Relaxed surfaces of YBC5 (Amm2)

Miller indices refer to the conventional cell with roughly a = 3.7 Å, b = 3.8 Å, c = 9.6 Å. A slab's termination, or an adsorbate's site, needn't be the most stable one. Unless it was free, the lattice is the bulk crystal's, which may come from another functional.

A (100) slab (8 B, 40 C and 8 Y atoms), relaxed in r2SCAN:
56
Lattice="3.8007 0 0 0 9.6047 0 0 0 30.3999" pbc="T T F"
Y 0 0.047 7.825
C 1.173 3.15 9.518
C 2.628 3.15 9.518
C 0 4.041 9.499
B 0 5.588 9.463
C 1.196 6.559 9.498
C 2.604 6.559 9.498
B 1.9 0.789 9.607
C 0.708 1.762 9.58
C 3.093 1.762 9.58
C 0.735 7.947 9.58
C 3.065 7.947 9.58
C 1.9 8.852 9.646
Y 1.9 4.886 11.327
Y 0 0.089 11.478
C 0.707 1.767 13.337
C 3.094 1.767 13.337
C 1.17 3.154 13.297
C 2.63 3.154 13.297
C 0 4.052 13.279
B 0 5.598 13.266
C 1.194 6.563 13.289
C 2.607 6.563 13.289
C 0.73 7.95 13.333
C 3.071 7.95 13.333
B 1.9 0.798 13.359
C 1.9 8.853 13.353
Y 0 0.097 15.225
Y 1.9 4.899 15.175
C 0 4.051 17.047
B 0 5.6 17.041
B 1.9 0.795 17.134
C 0.707 1.761 17.111
C 3.094 1.761 17.111
C 1.17 3.148 17.067
C 2.63 3.148 17.067
C 1.193 6.57 17.063
C 2.607 6.57 17.063
C 0.73 7.957 17.103
C 3.071 7.957 17.103
C 1.9 8.854 17.121
Y 1.9 4.892 18.922
Y 0 0.084 19.072
C 1.165 3.145 20.82
C 2.636 3.145 20.82
C 0 4.05 20.754
B 0 5.592 20.793
C 1.192 6.564 20.82
C 2.608 6.564 20.82
B 1.9 0.785 20.937
C 0.704 1.757 20.902
C 3.097 1.757 20.902
C 0.727 7.952 20.882
C 3.073 7.952 20.882
C 1.9 8.843 20.901
Y 1.9 4.849 22.575

A (100) slab (4 B, 20 C and 4 Y atoms), relaxed in r2SCAN with the first 14 atoms held:
28
Lattice="3.8007 0 0 1.9004 4.8024 0 0 0 28.5124" pbc="T T F"
Y 3.801 0.092 11.425
B 1.9 0.792 13.312
C 0.707 1.759 13.312
C 3.094 1.759 13.312
C 2.63 3.146 13.312
C 4.972 3.146 13.312
C 3.801 4.047 13.312
Y 3.801 0.092 15.2
B 1.9 0.792 17.087
C 0.707 1.759 17.087
C 3.094 1.759 17.087
C 2.63 3.146 17.087
C 4.972 3.146 17.087
C 3.801 4.047 17.087
Y 3.801 0.054 7.694
B 1.9 0.78 9.499
C 0.705 1.747 9.504
C 3.096 1.747 9.504
C 2.629 3.139 9.509
C 4.972 3.139 9.509
C 3.801 4.039 9.526
Y 3.801 0.083 19.014
C 3.102 1.781 20.828
C 4.5 1.781 20.828
C 2.624 3.174 20.828
C 4.977 3.174 20.828
C 3.801 4.075 20.828
B 1.9 0.803 20.86

A (101) slab (6 B, 30 C and 6 Y atoms), relaxed in r2SCAN with the first 16 atoms held:
42
Lattice="3.8007 0 0 0 10.32 0 0 0 25.5302" pbc="T T F"
C 0 3.076 10.853
Y 0 9.024 11.163
B 0 4.516 11.419
C 1.194 5.417 11.773
C 2.607 5.417 11.773
C 0.729 6.707 12.281
C 3.071 6.707 12.281
C 1.9 7.545 12.61
Y 1.9 3.174 12.92
B 1.9 8.985 13.176
C 0.707 9.886 13.53
C 3.094 9.886 13.53
C 1.171 0.857 14.037
C 2.63 0.857 14.037
C 0 1.695 14.367
Y 0 7.643 14.677
Y 0 0.038 7.733
B 0 5.827 8.258
C 1.188 6.793 8.398
C 2.612 6.793 8.398
C 0.735 8.13 8.78
C 3.066 8.13 8.78
C 1.9 8.962 9.11
Y 1.9 4.58 9.319
B 1.9 0.064 9.671
C 0.705 0.96 10.013
C 3.095 0.96 10.013
C 1.171 2.255 10.508
C 2.63 2.255 10.508
B 0 3.132 14.924
C 1.191 4.036 15.286
C 2.61 4.036 15.286
C 0.725 5.327 15.793
C 3.076 5.327 15.793
C 1.9 6.154 16.124
Y 1.9 1.743 16.423
B 1.9 7.554 16.747
C 0.701 8.492 17.004
C 3.1 8.492 17.004
C 1.151 9.863 17.231
C 2.649 9.863 17.231
C 0 0.443 17.327

A (102) slab (4 B, 20 C and 4 Y atoms), relaxed in r2SCAN with the first 12 atoms held:
28
Lattice="3.8007 0 0 1.9004 6.1085 0 0 0 26.2152" pbc="T T F"
C 1.194 1.659 11.216
C 2.607 1.659 11.216
Y 3.801 5.29 11.669
C 3.071 2.75 12.073
C 4.53 2.75 12.073
C 1.9 3.458 12.63
B 1.9 4.674 13.586
C 3.094 5.435 14.184
C 4.508 5.435 14.184
Y 3.801 2.957 14.637
C 0.729 0.417 15.041
C 3.071 0.417 15.041
B 3.801 3.005 8.011
C 2.612 3.894 8.424
C 4.989 3.894 8.424
Y 1.9 1.492 8.629
C 3.066 5.077 9.147
C 4.535 5.077 9.147
C 1.9 5.804 9.675
B 3.801 0.892 10.633
C 1.9 1.132 15.589
B 1.9 2.31 16.573
C 3.094 3.094 17.138
C 4.507 3.094 17.138
Y 3.801 0.553 17.557
C 2.647 4.318 17.801
C 4.954 4.318 17.801
C 3.8 5.143 18.16
